Relaxed surfaces of NiPt (I41/amd)

Miller indices refer to the conventional cell with roughly a = 3.7 Å, c = 7.7 Å. A slab's termination, or an adsorbate's site, needn't be the most stable one. Unless it was free, the lattice is the bulk crystal's, which may come from another functional.

A (112) slab with H added as an adsorbate (HNi16Pt16, net moment 17.9 μB), relaxed in RPBE with the first 16 atoms held:
33
Lattice="4.697 5.3358 0 -4.697 5.3358 0 0 0 20.8073" pbc="T T F"
Pt -0.041 2.661 5.86
Pt -2.389 4.009 5.86
Pt 2.308 4.009 5.86
Ni 0.004 5.325 5.918
Ni -2.345 6.681 5.918
Ni 2.352 6.681 5.918
Pt -0.041 7.997 5.86
Ni 0.004 10.661 5.918
Pt 0.831 1.334 8.056
Ni -1.51 2.669 8.077
Ni 0.838 4.001 8.077
Pt -1.518 5.335 8.056
Pt 3.179 5.335 8.056
Pt 0.831 6.67 8.056
Ni -1.51 8.005 8.077
Ni 0.838 9.336 8.077
Ni -0.681 1.336 10.232
Pt 1.676 2.665 10.247
Ni -3.032 5.334 10.227
Ni 1.663 5.337 10.238
Ni -0.675 6.659 10.234
Pt 1.675 8.002 10.249
Pt -0.67 4.005 10.256
Pt -0.679 9.336 10.251
Ni 0.169 2.638 12.416
Ni -2.219 4.009 12.388
Ni 2.516 4.002 12.407
Pt -4.504 5.331 12.444
Pt -2.144 6.655 12.436
Pt 2.559 6.697 12.445
Ni 0.148 7.991 12.383
Pt 0.185 5.347 12.512
H 0.963 3.999 13.299

A (112) slab with H added as an adsorbate (HNi16Pt16, net moment 18.2 μB), relaxed in RPBE with the first 16 atoms held:
33
Lattice="4.697 5.3358 0 -4.697 5.3358 0 0 0 20.8073" pbc="T T F"
Pt -0.041 2.661 5.86
Pt -2.389 4.009 5.86
Pt 2.308 4.009 5.86
Ni 0.004 5.325 5.918
Ni -2.345 6.681 5.918
Ni 2.352 6.681 5.918
Pt -0.041 7.997 5.86
Ni 0.004 10.661 5.918
Pt 0.831 1.334 8.056
Ni -1.51 2.669 8.077
Ni 0.838 4.001 8.077
Pt -1.518 5.335 8.056
Pt 3.179 5.335 8.056
Pt 0.831 6.67 8.056
Ni -1.51 8.005 8.077
Ni 0.838 9.336 8.077
Ni -0.687 1.335 10.23
Ni -3.032 5.346 10.239
Ni 1.662 5.338 10.228
Ni -0.692 6.671 10.237
Pt 1.668 8.012 10.244
Pt 1.678 2.663 10.253
Pt -0.673 4 10.252
Pt -0.675 9.349 10.254
Ni 0.138 2.674 12.404
Ni -2.191 4.008 12.386
Ni 2.504 4.035 12.385
Pt 0.193 5.328 12.444
Pt 2.519 6.69 12.442
Ni 0.151 7.995 12.384
Pt -4.527 5.311 12.48
Pt -2.122 6.696 12.501
H 0.97 1.296 13.4

A (112) slab with H added as an adsorbate (HNi16Pt16, net moment 18 μB), relaxed in RPBE with the first 16 atoms held:
33
Lattice="4.697 5.3358 0 -4.697 5.3358 0 0 0 20.8073" pbc="T T F"
Pt -0.041 2.661 5.86
Pt -2.389 4.009 5.86
Pt 2.308 4.009 5.86
Ni 0.004 5.325 5.918
Ni -2.345 6.681 5.918
Ni 2.352 6.681 5.918
Pt -0.041 7.997 5.86
Ni 0.004 10.661 5.918
Pt 0.831 1.334 8.056
Ni -1.51 2.669 8.077
Ni 0.838 4.001 8.077
Pt -1.518 5.335 8.056
Pt 3.179 5.335 8.056
Pt 0.831 6.67 8.056
Ni -1.51 8.005 8.077
Ni 0.838 9.336 8.077
Ni -0.683 1.327 10.232
Pt -0.669 4.004 10.241
Ni -3.029 5.327 10.232
Ni 1.657 5.332 10.234
Ni -0.676 6.657 10.239
Pt -0.677 9.328 10.246
Pt 1.67 2.659 10.253
Pt 1.679 8.001 10.255
Ni 0.135 2.618 12.412
Ni -2.185 3.98 12.422
Ni 2.523 3.987 12.392
Pt -4.493 5.305 12.444
Pt 2.527 6.626 12.433
Pt -2.166 6.678 12.443
Ni 0.157 7.966 12.384
Pt 0.19 5.309 12.526
H -0.605 3.971 13.323
